Relaxed structures from a DFT study of these cases:
- tricarbonyl(trimethylenemethane)ruthenium adsorbed on a full inhibitor layer of methanethiol (bound by MeSH → CH3S* + ½ H2; 6.3 per nm²) on bare Ru(0001)
- the reaction Ru(tmm)(CO)3 → Ru(tmm)(CO)2* + CO* (Ru(tmm)(CO)3 = tricarbonyl(trimethylenemethane)ruthenium) at a full inhibitor layer of methanethiol (bound by MeSH → CH3S* + ½ H2; 6.3 per nm²) on bare Ru(0001)
- the reaction [CH3S]* + Ru(tmm)(CO)3 → [CH3S]Ru(tmm)(CO)2* + CO (Ru(tmm)(CO)3 = tricarbonyl(trimethylenemethane)ruthenium) at a full inhibitor layer of methanethiol (bound by MeSH → CH3S* + ½ H2; 6.3 per nm²) on bare Ru(0001)
- the reaction Ru(tmm)(CO)3 → C7H5O3Ru* + H* (by C-H scission; Ru(tmm)(CO)3 = tricarbonyl(trimethylenemethane)ruthenium) at a full inhibitor layer of methanethiol (bound by MeSH → CH3S* + ½ H2; 6.3 per nm²) on bare Ru(0001)
- tricarbonyl(trimethylenemethane)ruthenium adsorbed on a full inhibitor layer of methanethiol (bound by MeSH → CH3S* + ½ H2; 6.3 per nm²), less one molecule per cell, on bare Ru(0001)
- the reaction [CH3S]* + Ru(tmm)(CO)3 → [CH3S]Ru(tmm)(CO)2* + CO (Ru(tmm)(CO)3 = tricarbonyl(trimethylenemethane)ruthenium) at a full inhibitor layer of methanethiol (bound by MeSH → CH3S* + ½ H2; 6.3 per nm²), less one molecule per cell, on bare Ru(0001)
- the reaction Ru(tmm)(CO)3 → C7H5O3Ru* + H* (by C-H scission; Ru(tmm)(CO)3 = tricarbonyl(trimethylenemethane)ruthenium) at a full inhibitor layer of methanethiol (bound by MeSH → CH3S* + ½ H2; 6.3 per nm²), less one molecule per cell, on bare Ru(0001)
- the reaction Ru(tmm)(CO)3 → Ru(tmm)(CO)2* + CO* (Ru(tmm)(CO)3 = tricarbonyl(trimethylenemethane)ruthenium) at a full inhibitor layer of methanethiol (bound by MeSH → CH3S* + ½ H2; 6.3 per nm²), less one molecule per cell, on bare Ru(0001)

They can include metastable forms and reference structures, such as a clean host or a free molecule. Learned potentials proposed many of the starting structures, and made any amorphous part.

A slab (C17H36O3Ru101S10), relaxed in r2SCAN+rVV10 with the first 50 atoms held:
167
Lattice="13.485 0 0 -6.7425 11.6784 0 0 0 27.5" pbc="T T F"
Ru 0 1.557 6
Ru 2.697 1.557 6
Ru 5.394 1.557 6
Ru 8.091 1.557 6
Ru 10.788 1.557 6
Ru -1.349 3.893 6
Ru 1.348 3.893 6
Ru 4.045 3.893 6
Ru 6.742 3.893 6
Ru 9.439 3.893 6
Ru -2.697 6.229 6
Ru 0 6.229 6
Ru 2.697 6.229 6
Ru 5.394 6.229 6
Ru 8.091 6.229 6
Ru -4.046 8.564 6
Ru -1.349 8.564 6
Ru 1.348 8.564 6
Ru 4.045 8.564 6
Ru 6.742 8.564 6
Ru -5.394 10.9 6
Ru -2.697 10.9 6
Ru 0 10.9 6
Ru 2.697 10.9 6
Ru 5.394 10.9 6
Ru 1.348 0.779 8.126
Ru 4.045 0.779 8.126
Ru 6.742 0.779 8.126
Ru 9.439 0.779 8.126
Ru 12.136 0.779 8.126
Ru 0 3.114 8.126
Ru 2.697 3.114 8.126
Ru 5.394 3.114 8.126
Ru 8.091 3.114 8.126
Ru 10.788 3.114 8.126
Ru -1.349 5.45 8.126
Ru 1.348 5.45 8.126
Ru 4.045 5.45 8.126
Ru 6.742 5.45 8.126
Ru 9.439 5.45 8.126
Ru -2.697 7.786 8.126
Ru 0 7.786 8.126
Ru 2.697 7.786 8.126
Ru 5.394 7.786 8.126
Ru 8.091 7.786 8.126
Ru -4.046 10.121 8.126
Ru -1.349 10.121 8.126
Ru 1.348 10.121 8.126
Ru 4.045 10.121 8.126
Ru 6.742 10.121 8.126
Ru 5.395 1.529 10.229
Ru 0.013 1.552 10.215
Ru 2.719 1.55 10.228
Ru 8.101 1.556 10.203
Ru 1.371 3.902 10.243
Ru 6.755 3.901 10.227
Ru 9.45 3.893 10.213
Ru 2.701 6.238 10.223
Ru -4.039 8.566 10.229
Ru 1.346 8.58 10.239
Ru 6.743 8.569 10.213
Ru -5.378 10.897 10.231
Ru -0.006 10.859 10.242
Ru 2.706 10.887 10.212
Ru 10.806 1.567 10.262
Ru -1.37 3.883 10.257
Ru 4.047 3.887 10.255
Ru -2.72 6.2 10.251
Ru 0.016 6.229 10.263
Ru 5.374 6.223 10.257
Ru 8.107 6.219 10.253
Ru -1.337 8.569 10.266
Ru 4.023 8.578 10.286
Ru -2.664 10.92 10.292
Ru 5.388 10.882 10.251
Ru 1.357 0.75 12.269
Ru 6.739 0.768 12.259
Ru 9.414 0.798 12.26
Ru 12.209 0.777 12.294
Ru 0.022 3.13 12.28
Ru 2.675 3.108 12.314
Ru 5.424 3.13 12.267
Ru 8.063 3.063 12.263
Ru 1.356 5.404 12.302
Ru -1.325 5.467 12.307
Ru 6.735 5.466 12.274
Ru -2.715 7.775 12.265
Ru 5.431 7.778 12.296
Ru 8.1 7.777 12.266
Ru -4.052 10.126 12.29
Ru 6.76 10.098 12.276
Ru -0.059 7.69 12.445
Ru 2.691 7.772 12.411
Ru 1.345 10.141 12.401
Ru 10.854 3.068 12.543
Ru 4.111 5.416 12.493
Ru 9.383 5.514 12.544
Ru -1.391 10.038 12.537
Ru 4.156 0.81 12.581
Ru 4.125 10.126 12.579
C 1.226 8.603 13.703
S 2.518 1.522 14.039
S 9.283 3.776 13.984
S 2.644 11.113 14.019
S -1.113 2.231 14.056
S 2.813 6.311 14.105
S 5.653 9.333 14.108
S 5.347 4.418 14.171
S 8.98 7.065 14.246
C -2.492 9.735 14.221
S 5.89 0.685 14.364
S -1.01 6.536 14.38
O -3.657 10.052 14.448
H 0.349 4.656 15.024
O 1.14 8.621 14.956
H 6.76 2.878 15.128
H 7.144 5.821 15.297
H 3.292 4.101 15.448
Ru -1.034 8.913 15.369
C 6.726 1.861 15.505
C 0.039 5.574 15.521
H 4.642 6.982 15.541
H 7.746 1.48 15.565
C 4.342 3.882 15.628
C 7.771 6.668 15.573
H 5.781 11.181 15.624
H 4.483 2.812 15.73
C 3.565 6.902 15.681
H 7.147 7.553 15.691
C 5.932 10.11 15.748
C 2.541 1.014 15.809
C 9.474 3.919 15.789
H 0.904 6.164 15.806
C 2.635 10.949 15.836
H 1.872 0.161 15.902
C -1.159 2.279 15.884
H 3.105 7.871 15.862
H 10.239 4.668 16.001
H 6.969 9.905 16.017
H 3.554 0.719 16.079
H 2.949 9.943 16.095
H 10.054 0.018 16.249
H 11.526 1.632 16.241
H -0.195 1.902 16.227
H 9.747 2.94 16.176
H -1.309 3.3 16.224
H 8.515 4.22 16.205
H -3.616 8.234 16.16
H 1.616 11.111 16.18
C -0.865 10.441 16.334
H 2.206 1.857 16.414
H -0.586 5.378 16.394
H 6.257 1.798 16.486
H 4.718 4.398 16.511
H 3.312 6.214 16.485
H 8.326 6.481 16.492
H 5.252 9.69 16.488
C -2.723 8.583 16.667
H -2.934 9.504 17.215
O -0.817 11.216 17.2
C -0.575 8.073 17.331
H 0.224 7.333 17.351
C -1.963 7.589 17.448
H -3.443 6.141 17.895
C -2.395 6.414 17.931
H -0.348 8.886 18.02
H -1.718 5.725 18.426

A slab (C17H36O3Ru101S10), relaxed in r2SCAN+rVV10 with the first 50 atoms held:
167
Lattice="13.485 0 0 -6.7425 11.6784 0 0 0 27.5" pbc="T T F"
Ru 0 1.557 6
Ru 2.697 1.557 6
Ru 5.394 1.557 6
Ru 8.091 1.557 6
Ru 10.788 1.557 6
Ru -1.349 3.893 6
Ru 1.348 3.893 6
Ru 4.045 3.893 6
Ru 6.742 3.893 6
Ru 9.439 3.893 6
Ru -2.697 6.229 6
Ru 0 6.229 6
Ru 2.697 6.229 6
Ru 5.394 6.229 6
Ru 8.091 6.229 6
Ru -4.046 8.564 6
Ru -1.349 8.564 6
Ru 1.348 8.564 6
Ru 4.045 8.564 6
Ru 6.742 8.564 6
Ru -5.394 10.9 6
Ru -2.697 10.9 6
Ru 0 10.9 6
Ru 2.697 10.9 6
Ru 5.394 10.9 6
Ru 1.348 0.779 8.126
Ru 4.045 0.779 8.126
Ru 6.742 0.779 8.126
Ru 9.439 0.779 8.126
Ru 12.136 0.779 8.126
Ru 0 3.114 8.126
Ru 2.697 3.114 8.126
Ru 5.394 3.114 8.126
Ru 8.091 3.114 8.126
Ru 10.788 3.114 8.126
Ru -1.349 5.45 8.126
Ru 1.348 5.45 8.126
Ru 4.045 5.45 8.126
Ru 6.742 5.45 8.126
Ru 9.439 5.45 8.126
Ru -2.697 7.786 8.126
Ru 0 7.786 8.126
Ru 2.697 7.786 8.126
Ru 5.394 7.786 8.126
Ru 8.091 7.786 8.126
Ru -4.046 10.121 8.126
Ru -1.349 10.121 8.126
Ru 1.348 10.121 8.126
Ru 4.045 10.121 8.126
Ru 6.742 10.121 8.126
Ru 0.01 1.558 10.211
Ru 2.719 1.569 10.226
Ru 5.407 1.551 10.218
Ru 8.09 1.562 10.217
Ru 1.371 3.905 10.242
Ru 9.456 3.896 10.222
Ru 2.702 6.236 10.231
Ru 8.103 6.22 10.248
Ru -4.046 8.564 10.223
Ru 1.349 8.588 10.24
Ru 6.742 8.573 10.211
Ru -5.389 10.9 10.225
Ru -2.665 10.898 10.247
Ru 2.704 10.886 10.213
Ru 5.385 10.883 10.248
Ru 10.806 1.569 10.251
Ru -1.365 3.888 10.26
Ru 4.073 3.896 10.279
Ru 6.737 3.892 10.27
Ru -2.715 6.203 10.253
Ru 0.016 6.234 10.263
Ru 5.371 6.218 10.263
Ru -1.34 8.578 10.255
Ru 4.02 8.582 10.286
Ru 0.001 10.859 10.251
Ru 1.352 0.762 12.269
Ru 4.038 0.778 12.286
Ru 6.746 0.769 12.268
Ru 9.429 0.808 12.256
Ru 12.198 0.783 12.287
Ru 0.035 3.133 12.283
Ru 2.683 3.095 12.317
Ru 8.111 3.07 12.278
Ru 1.348 5.408 12.301
Ru -1.321 5.481 12.311
Ru 6.743 5.49 12.295
Ru -2.713 7.796 12.256
Ru 5.434 7.789 12.296
Ru 8.088 7.774 12.261
Ru -4.053 10.134 12.266
Ru 6.757 10.112 12.275
Ru -0.064 7.71 12.431
Ru 2.69 7.769 12.416
Ru 1.347 10.162 12.407
Ru 10.873 3.078 12.53
Ru 4.1 5.44 12.495
Ru 9.402 5.549 12.524
Ru -1.387 10.078 12.534
Ru 5.482 3.051 12.551
Ru 4.115 10.134 12.586
C 1.236 8.613 13.686
S 2.642 1.493 14.013
S -1.088 2.22 14.045
S 9.378 3.856 13.994
S 2.639 11.139 14.027
S 2.761 6.288 14.104
S 5.649 9.325 14.091
S 5.425 4.633 14.161
C -2.478 9.872 14.182
S 6.001 1.51 14.31
S 8.985 7.098 14.252
S -1.04 6.621 14.374
O -3.66 10.136 14.41
O 1.138 8.646 14.938
H 0.318 4.754 15.063
H 8.235 1.796 15.221
Ru -1.005 9.073 15.332
C 7.244 2.131 15.516
H 7.222 3.218 15.537
C -0.007 5.676 15.544
H 7.413 5.659 15.464
H 6.932 7.359 15.476
H 3.532 4.112 15.572
C 7.776 6.677 15.577
H 4.546 7.012 15.574
C 4.609 4.106 15.734
C 9.838 4.121 15.745
C 3.466 6.931 15.688
H 5.837 11.084 15.697
C 2.714 1.142 15.812
H 10.709 4.776 15.762
H 0.849 6.275 15.839
H 3.001 7.904 15.822
C 5.93 10.002 15.771
C 2.658 11.009 15.845
C -1.014 2.183 15.871
H 2.178 0.21 15.981
H 4.944 3.095 15.951
H 3.762 1.026 16.088
H -0.085 1.671 16.12
H -3.584 8.416 16.128
H 6.949 9.732 16.051
H 2.668 9.954 16.107
H 10.044 3.15 16.188
C -0.823 10.618 16.225
H 1.749 11.472 16.224
H 3.542 11.527 16.214
H 11.619 1.625 16.259
H -1.005 3.197 16.264
H 9.008 4.589 16.264
H 2.262 1.974 16.352
H -0.643 5.488 16.411
H 6.965 1.73 16.488
H 4.904 4.788 16.529
H 3.194 6.269 16.508
H 8.278 6.821 16.535
H 5.208 9.584 16.473
C -2.694 8.776 16.636
O -0.789 11.488 16.996
H -2.907 9.709 17.163
C -0.547 8.268 17.316
H 0.246 7.524 17.358
C -1.938 7.795 17.438
H -3.423 6.35 17.88
C -2.377 6.63 17.936
H -0.317 9.1 17.983
H -1.705 5.945 18.444

A slab (C10H30Ru100S10), relaxed in r2SCAN+rVV10 with the first 50 atoms held:
150
Lattice="13.485 0 0 -6.7425 11.6784 0 0 0 25" pbc="T T F"
Ru 0 1.557 6
Ru 2.697 1.557 6
Ru 5.394 1.557 6
Ru 8.091 1.557 6
Ru 10.788 1.557 6
Ru -1.349 3.893 6
Ru 1.348 3.893 6
Ru 4.045 3.893 6
Ru 6.742 3.893 6
Ru 9.439 3.893 6
Ru -2.697 6.229 6
Ru 0 6.229 6
Ru 2.697 6.229 6
Ru 5.394 6.229 6
Ru 8.091 6.229 6
Ru -4.046 8.564 6
Ru -1.349 8.564 6
Ru 1.348 8.564 6
Ru 4.045 8.564 6
Ru 6.742 8.564 6
Ru -5.394 10.9 6
Ru -2.697 10.9 6
Ru 0 10.9 6
Ru 2.697 10.9 6
Ru 5.394 10.9 6
Ru 1.348 0.779 8.126
Ru 4.045 0.779 8.126
Ru 6.742 0.779 8.126
Ru 9.439 0.779 8.126
Ru 12.136 0.779 8.126
Ru 0 3.114 8.126
Ru 2.697 3.114 8.126
Ru 5.394 3.114 8.126
Ru 8.091 3.114 8.126
Ru 10.788 3.114 8.126
Ru -1.349 5.45 8.126
Ru 1.348 5.45 8.126
Ru 4.045 5.45 8.126
Ru 6.742 5.45 8.126
Ru 9.439 5.45 8.126
Ru -2.697 7.786 8.126
Ru 0 7.786 8.126
Ru 2.697 7.786 8.126
Ru 5.394 7.786 8.126
Ru 8.091 7.786 8.126
Ru -4.046 10.121 8.126
Ru -1.349 10.121 8.126
Ru 1.348 10.121 8.126
Ru 4.045 10.121 8.126
Ru 6.742 10.121 8.126
Ru 0.001 1.551 10.218
Ru 2.718 1.563 10.231
Ru 5.406 1.563 10.224
Ru 8.097 1.561 10.242
Ru 1.37 3.891 10.235
Ru 9.447 3.898 10.232
Ru -0.001 6.225 10.229
Ru 2.7 6.224 10.212
Ru -4.048 8.556 10.227
Ru -1.348 8.557 10.231
Ru 1.369 8.57 10.227
Ru 6.75 8.569 10.229
Ru -5.383 10.894 10.215
Ru -2.687 10.902 10.241
Ru 0.003 10.883 10.221
Ru 2.705 10.896 10.213
Ru 10.797 1.564 10.279
Ru -1.365 3.894 10.26
Ru 4.064 3.898 10.315
Ru 6.737 3.888 10.283
Ru -2.715 6.207 10.26
Ru 5.371 6.216 10.276
Ru 8.115 6.229 10.274
Ru 4.052 8.579 10.268
Ru 5.383 10.89 10.261
Ru 1.345 0.74 12.277
Ru 4.029 0.75 12.313
Ru 6.736 0.767 12.282
Ru 9.425 0.782 12.305
Ru 12.204 0.773 12.305
Ru 0.004 3.094 12.259
Ru 2.66 3.084 12.331
Ru 8.116 3.073 12.302
Ru 1.288 5.429 12.287
Ru -1.318 5.455 12.284
Ru 6.738 5.485 12.315
Ru -2.623 7.827 12.32
Ru -0.026 7.812 12.301
Ru 2.665 7.784 12.29
Ru 5.445 7.786 12.306
Ru 8.119 7.796 12.31
Ru -4.03 10.111 12.254
Ru -1.357 10.124 12.261
Ru 1.334 10.113 12.283
Ru 6.761 10.116 12.297
Ru 4.04 5.46 12.539
Ru 5.475 3.037 12.584
Ru 10.891 3.103 12.552
Ru 9.423 5.578 12.611
Ru 4.077 10.104 12.57
S 2.62 1.397 14.045
S 9.369 3.838 14.025
S 2.435 6.334 13.994
S 2.509 10.941 14.014
S 5.432 4.683 14.12
S 5.615 9.35 14.101
S -1.093 2.373 14.182
S -1.26 7.648 14.281
S 5.946 1.45 14.35
S 8.925 7.124 14.384
H -1.091 10.072 14.731
H 8.214 1.57 15.251
H -0.522 4.473 15.261
C -1.358 9.176 15.302
H 6.704 7.136 15.388
C -0.388 3.426 15.535
C 7.239 1.932 15.574
H 0.677 3.195 15.571
H 3.743 3.855 15.602
H 7.454 5.545 15.569
C 7.636 6.616 15.607
H -4.224 11.28 15.624
C 2.685 0.674 15.732
H 7.275 3.015 15.675
H -2.385 9.259 15.663
H 5.707 11.17 15.665
C 9.862 4.024 15.786
C 4.711 4.329 15.77
H 10.666 4.758 15.818
C 2.161 6.462 15.798
C 5.822 10.09 15.768
C 2.437 10.574 15.807
H 1.222 7.007 15.905
H 2.619 9.506 15.93
H 3.676 0.87 16.143
H 10.195 3.048 16.137
H -0.669 9.072 16.145
H 6.832 9.843 16.093
H 1.433 10.83 16.145
H 2.072 5.466 16.228
H 1.904 1.124 16.347
H 5.376 3.656 16.307
H 4.612 5.271 16.307
H 2.987 7.012 16.252
H 3.183 11.167 16.334
H 9.009 4.368 16.365
H 6.951 1.479 16.526
H -0.874 3.191 16.483
H 5.088 9.672 16.456
H 8.022 6.904 16.587

A slab (C17H36O3Ru101S10), relaxed in r2SCAN+rVV10 with the first 50 atoms held:
167
Lattice="13.485 0 0 -6.7425 11.6784 0 0 0 27.5" pbc="T T F"
Ru 0 1.557 6
Ru 2.697 1.557 6
Ru 5.394 1.557 6
Ru 8.091 1.557 6
Ru 10.788 1.557 6
Ru -1.349 3.893 6
Ru 1.348 3.893 6
Ru 4.045 3.893 6
Ru 6.742 3.893 6
Ru 9.439 3.893 6
Ru -2.697 6.229 6
Ru 0 6.229 6
Ru 2.697 6.229 6
Ru 5.394 6.229 6
Ru 8.091 6.229 6
Ru -4.046 8.564 6
Ru -1.349 8.564 6
Ru 1.348 8.564 6
Ru 4.045 8.564 6
Ru 6.742 8.564 6
Ru -5.394 10.9 6
Ru -2.697 10.9 6
Ru 0 10.9 6
Ru 2.697 10.9 6
Ru 5.394 10.9 6
Ru 1.348 0.779 8.126
Ru 4.045 0.779 8.126
Ru 6.742 0.779 8.126
Ru 9.439 0.779 8.126
Ru 12.136 0.779 8.126
Ru 0 3.114 8.126
Ru 2.697 3.114 8.126
Ru 5.394 3.114 8.126
Ru 8.091 3.114 8.126
Ru 10.788 3.114 8.126
Ru -1.349 5.45 8.126
Ru 1.348 5.45 8.126
Ru 4.045 5.45 8.126
Ru 6.742 5.45 8.126
Ru 9.439 5.45 8.126
Ru -2.697 7.786 8.126
Ru 0 7.786 8.126
Ru 2.697 7.786 8.126
Ru 5.394 7.786 8.126
Ru 8.091 7.786 8.126
Ru -4.046 10.121 8.126
Ru -1.349 10.121 8.126
Ru 1.348 10.121 8.126
Ru 4.045 10.121 8.126
Ru 6.742 10.121 8.126
Ru 2.678 1.553 10.222
Ru 5.387 1.553 10.21
Ru 8.1 1.553 10.222
Ru -1.358 3.884 10.227
Ru 1.368 3.887 10.236
Ru 6.745 3.883 10.217
Ru 9.456 3.884 10.24
Ru 0.005 6.233 10.214
Ru 2.706 6.226 10.203
Ru -4.048 8.56 10.224
Ru 1.349 8.569 10.217
Ru 4.056 8.557 10.24
Ru 6.753 8.574 10.236
Ru 0.005 10.884 10.232
Ru 2.692 10.907 10.226
Ru 0.021 1.534 10.256
Ru 10.79 1.586 10.276
Ru 4.046 3.907 10.252
Ru -2.704 6.243 10.279
Ru 5.378 6.218 10.253
Ru 8.098 6.236 10.253
Ru -1.364 8.548 10.264
Ru -5.416 10.914 10.297
Ru -2.723 10.888 10.255
Ru 5.416 10.879 10.258
Ru 12.156 0.74 12.29
Ru 4.09 0.769 12.302
Ru 6.72 0.789 12.274
Ru 9.425 0.76 12.302
Ru 0.032 3.12 12.274
Ru 2.684 3.081 12.296
Ru 5.411 3.109 12.278
Ru 8.078 3.089 12.261
Ru -1.319 5.443 12.269
Ru 1.352 5.44 12.268
Ru 6.748 5.455 12.284
Ru 9.404 5.458 12.318
Ru -0.004 7.774 12.276
Ru 2.686 7.79 12.262
Ru 5.419 7.826 12.295
Ru 8.086 7.768 12.309
Ru -1.338 10.14 12.304
Ru 1.362 10.115 12.298
Ru 4.021 10.103 12.286
Ru -4.049 10.098 12.361
Ru 10.751 3.084 12.571
Ru 4.078 5.435 12.551
Ru -2.586 7.771 12.602
Ru 1.262 0.833 12.668
Ru 6.668 10.122 12.703
H -4.06 11.57 13.331
C 13.319 0.033 14.029
H 12.167 0.454 13.993
S -1.181 3.968 14.014
S 2.55 6.365 14.002
S -4.125 8.585 14.045
S 5.439 0.086 14.063
S 9.152 3.877 14.058
S 5.536 4.508 14.068
S 2.569 10.955 14.084
S -0.963 7.411 14.344
S 2.408 2.157 14.37
S 5.654 8.777 14.401
H 6.899 6.715 14.829
H 1.387 4.198 15.181
H -0.922 9.689 15.265
C 6.584 7.571 15.422
H 0.616 8.845 15.405
C -0.01 0.279 15.465
H 7.898 0.587 15.485
C -0.462 8.739 15.515
C 1.504 3.19 15.574
H 11.509 1.16 15.712
H -2.36 5.13 15.736
C 1.925 11.529 15.703
C 5.057 0.518 15.801
H 0.534 2.749 15.77
C 8.896 3.38 15.814
C 5.129 4.343 15.842
C -1.509 4.451 15.75
C 2.694 6.644 15.797
C -3.706 8.621 15.828
H -4.874 10.975 15.783
H 5.148 1.598 15.899
H 7.937 2.868 15.859
H 4.203 3.775 15.917
H 7.437 8.045 15.881
H -2.822 9.239 15.945
H 4.029 0.22 16.006
H 3.556 7.288 15.964
H 9.693 2.703 16.112
H -0.626 4.979 16.104
H 1.788 7.157 16.113
H -3.511 7.598 16.149
C 12.444 0.945 16.226
H 5.893 7.276 16.214
H 1.521 10.679 16.249
H 9.492 0.287 16.267
H 5.947 3.806 16.32
H 5.028 5.329 16.287
H 2.788 5.694 16.319
C -5.629 11.58 16.27
H -1.7 3.565 16.351
H 8.891 4.273 16.438
H -4.533 9.055 16.384
H 5.759 0.003 16.457
H 2.09 3.191 16.497
H -0.719 8.418 16.527
H -0.743 1.705 16.941
H 1.513 0.644 16.956
Ru 6.063 10.682 17.219
C 4.325 9.896 17.311
O 3.318 9.358 17.488
C 6.902 9.152 17.967
O 7.431 8.308 18.552
C 6.094 11.602 18.853
O 12.787 0.488 19.855

A slab (C17H36O3Ru101S10), relaxed in r2SCAN+rVV10 with the first 50 atoms held:
167
Lattice="13.485 0 0 -6.7425 11.6784 0 0 0 27.5" pbc="T T F"
Ru 0 1.557 6
Ru 2.697 1.557 6
Ru 5.394 1.557 6
Ru 8.091 1.557 6
Ru 10.788 1.557 6
Ru -1.349 3.893 6
Ru 1.348 3.893 6
Ru 4.045 3.893 6
Ru 6.742 3.893 6
Ru 9.439 3.893 6
Ru -2.697 6.229 6
Ru 0 6.229 6
Ru 2.697 6.229 6
Ru 5.394 6.229 6
Ru 8.091 6.229 6
Ru -4.046 8.564 6
Ru -1.349 8.564 6
Ru 1.348 8.564 6
Ru 4.045 8.564 6
Ru 6.742 8.564 6
Ru -5.394 10.9 6
Ru -2.697 10.9 6
Ru 0 10.9 6
Ru 2.697 10.9 6
Ru 5.394 10.9 6
Ru 1.348 0.779 8.126
Ru 4.045 0.779 8.126
Ru 6.742 0.779 8.126
Ru 9.439 0.779 8.126
Ru 12.136 0.779 8.126
Ru 0 3.114 8.126
Ru 2.697 3.114 8.126
Ru 5.394 3.114 8.126
Ru 8.091 3.114 8.126
Ru 10.788 3.114 8.126
Ru -1.349 5.45 8.126
Ru 1.348 5.45 8.126
Ru 4.045 5.45 8.126
Ru 6.742 5.45 8.126
Ru 9.439 5.45 8.126
Ru -2.697 7.786 8.126
Ru 0 7.786 8.126
Ru 2.697 7.786 8.126
Ru 5.394 7.786 8.126
Ru 8.091 7.786 8.126
Ru -4.046 10.121 8.126
Ru -1.349 10.121 8.126
Ru 1.348 10.121 8.126
Ru 4.045 10.121 8.126
Ru 6.742 10.121 8.126
Ru 2.677 1.553 10.221
Ru 5.387 1.554 10.211
Ru 8.101 1.553 10.22
Ru -1.358 3.883 10.227
Ru 1.369 3.887 10.237
Ru 6.745 3.882 10.219
Ru 9.457 3.883 10.238
Ru 0.006 6.234 10.214
Ru 2.705 6.225 10.201
Ru -4.049 8.561 10.228
Ru 1.349 8.571 10.214
Ru 4.055 8.559 10.233
Ru 6.75 8.575 10.227
Ru 0.003 10.885 10.231
Ru 2.691 10.908 10.226
Ru 0.022 1.532 10.26
Ru 10.792 1.587 10.28
Ru 4.046 3.907 10.255
Ru -2.705 6.241 10.277
Ru 5.378 6.213 10.251
Ru 8.095 6.236 10.251
Ru -1.362 8.548 10.258
Ru -5.408 10.906 10.309
Ru -2.728 10.882 10.268
Ru 5.417 10.883 10.262
Ru 12.156 0.744 12.297
Ru 4.091 0.771 12.305
Ru 6.721 0.79 12.272
Ru 9.424 0.763 12.301
Ru 0.033 3.121 12.276
Ru 2.685 3.08 12.297
Ru 5.41 3.111 12.284
Ru 8.079 3.088 12.262
Ru -1.316 5.442 12.267
Ru 1.35 5.443 12.268
Ru 6.748 5.46 12.287
Ru 9.403 5.457 12.316
Ru -0.005 7.786 12.276
Ru 2.685 7.788 12.252
Ru 5.414 7.826 12.28
Ru 8.088 7.769 12.304
Ru -1.339 10.138 12.305
Ru 1.36 10.117 12.299
Ru 4.016 10.104 12.283
Ru -4.045 10.083 12.389
Ru 10.756 3.086 12.577
Ru 4.08 5.439 12.55
Ru -2.598 7.759 12.578
Ru 1.264 0.829 12.67
Ru 6.664 10.125 12.688
H -4.051 11.586 13.324
C 13.341 0.015 14.036
H 12.198 0.446 14.012
S -1.173 3.98 14.016
S 2.542 6.378 13.998
S 5.446 0.08 14.054
S 9.152 3.885 14.057
S 5.536 4.52 14.077
S -4.15 8.463 14.082
S 2.561 10.966 14.086
S -0.989 7.472 14.334
S 2.416 2.156 14.371
S 5.555 8.835 14.353
H 6.885 6.853 14.865
H 1.459 4.217 15.205
H 0.063 9.483 15.182
C 6.477 7.69 15.43
C 0.044 0.241 15.473
H 7.905 0.62 15.487
C -0.778 8.877 15.509
H -1.677 9.486 15.545
C 1.525 3.197 15.577
H 11.621 1.237 15.732
H 0.533 2.792 15.736
H -2.349 5.142 15.741
C 1.94 11.569 15.703
C 5.063 0.499 15.792
C 8.894 3.419 15.821
C 5.058 4.409 15.838
C -1.492 4.471 15.752
C 2.603 6.802 15.769
C -3.915 7.892 15.824
H -4.885 10.801 15.783
H 5.15 1.579 15.894
H 7.918 2.941 15.882
H 4.143 3.823 15.893
H 9.002 6.97 15.931
H 3.474 7.434 15.931
H 7.251 8.252 15.927
H 4.037 0.193 15.995
H 1.698 7.374 15.973
H -2.861 7.701 15.988
H 9.672 2.722 16.122
H -0.61 5.01 16.093
H 9.518 0.341 16.239
C 12.546 0.972 16.241
H 4.91 5.409 16.236
H 5.766 7.354 16.187
H 1.556 10.728 16.277
C -5.587 11.477 16.264
H -1.67 3.587 16.361
H 5.866 3.913 16.374
H 8.925 4.318 16.435
H 2.632 5.901 16.381
H -0.974 11.66 16.441
H 2.085 3.154 16.515
H -0.585 8.436 16.491
H -4.286 8.652 16.51
H 1.615 0.52 16.935
H -0.59 1.723 16.943
Ru 6.069 10.719 17.269
C 4.316 9.975 17.371
O 3.306 9.442 17.559
C 6.86 9.175 18.036
O 7.37 8.309 18.603
C 6.112 11.661 18.893
O 12.786 0.557 19.889
